Relaxed surfaces of Sn7O8 (P21/c)

Miller indices refer to the conventional cell with roughly a = 18.7 Å, b = 5.3 Å, c = 5.4 Å, beta = 94.0°. A slab's termination, or an adsorbate's site, needn't be the most stable one. Unless it was free, the lattice is the bulk crystal's, which may come from another functional.

A (100) slab (16 O and 14 Sn atoms), relaxed in r2SCAN with the first 12 atoms held:
30
Lattice="5.2711 0 0 0 5.4294 0 0 0 29.8793" pbc="T T F"
O 3.482 1.18 11.605
O 4.425 3.895 11.605
Sn 5.231 2.077 12.317
Sn 2.676 4.792 12.317
Sn 2.667 1.937 15.447
Sn 5.24 4.652 15.447
O 1.317 0.579 16.55
O 1.318 3.294 16.55
O 3.954 0.578 16.666
O 3.953 3.293 16.666
Sn 0.026 1.936 17.766
Sn 2.609 4.651 17.766
Sn 0.031 0.519 7.149
Sn 2.605 3.233 7.149
O 1.804 1.397 7.844
O 0.832 4.111 7.844
O 4.311 0.241 8.996
O 3.596 2.955 8.996
Sn 2.635 1.291 9.728
Sn 0 4.006 9.728
O 0.963 2.345 10.468
O 1.673 5.059 10.468
Sn 2.648 1.933 20.431
Sn 5.258 4.647 20.431
O 1.317 0.575 21.57
O 3.953 0.575 21.611
O 1.318 3.29 21.57
O 3.953 3.29 21.611
Sn 0.011 1.933 22.755
Sn 2.625 4.648 22.755

A (100) slab (16 O and 14 Sn atoms), relaxed in r2SCAN:
30
Lattice="5.2711 0 0 0 5.4294 0 0 0 30.3563" pbc="T T F"
Sn 5.248 0.634 7.126
Sn 2.659 3.349 7.126
O 1.317 1.992 8.244
O 1.318 4.707 8.244
O 3.954 1.992 8.34
O 3.953 4.706 8.34
Sn 2.608 0.634 9.456
Sn 0.028 3.348 9.456
Sn 0.042 0.501 12.59
Sn 2.594 3.216 12.59
O 1.794 1.395 13.299
O 0.842 4.109 13.299
O 4.313 0.241 14.44
O 3.593 2.956 14.44
Sn 2.636 1.291 15.178
Sn 0 4.005 15.178
O 0.958 2.34 15.916
O 1.678 5.055 15.916
O 3.477 1.187 17.057
O 4.429 3.901 17.057
Sn 5.229 2.08 17.766
Sn 2.677 4.795 17.766
Sn 2.663 1.948 20.9
Sn 5.244 4.663 20.9
O 1.317 0.59 22.016
O 1.318 3.305 22.016
O 3.954 0.589 22.112
O 3.953 3.304 22.112
Sn 0.023 1.947 23.23
Sn 2.612 4.662 23.23
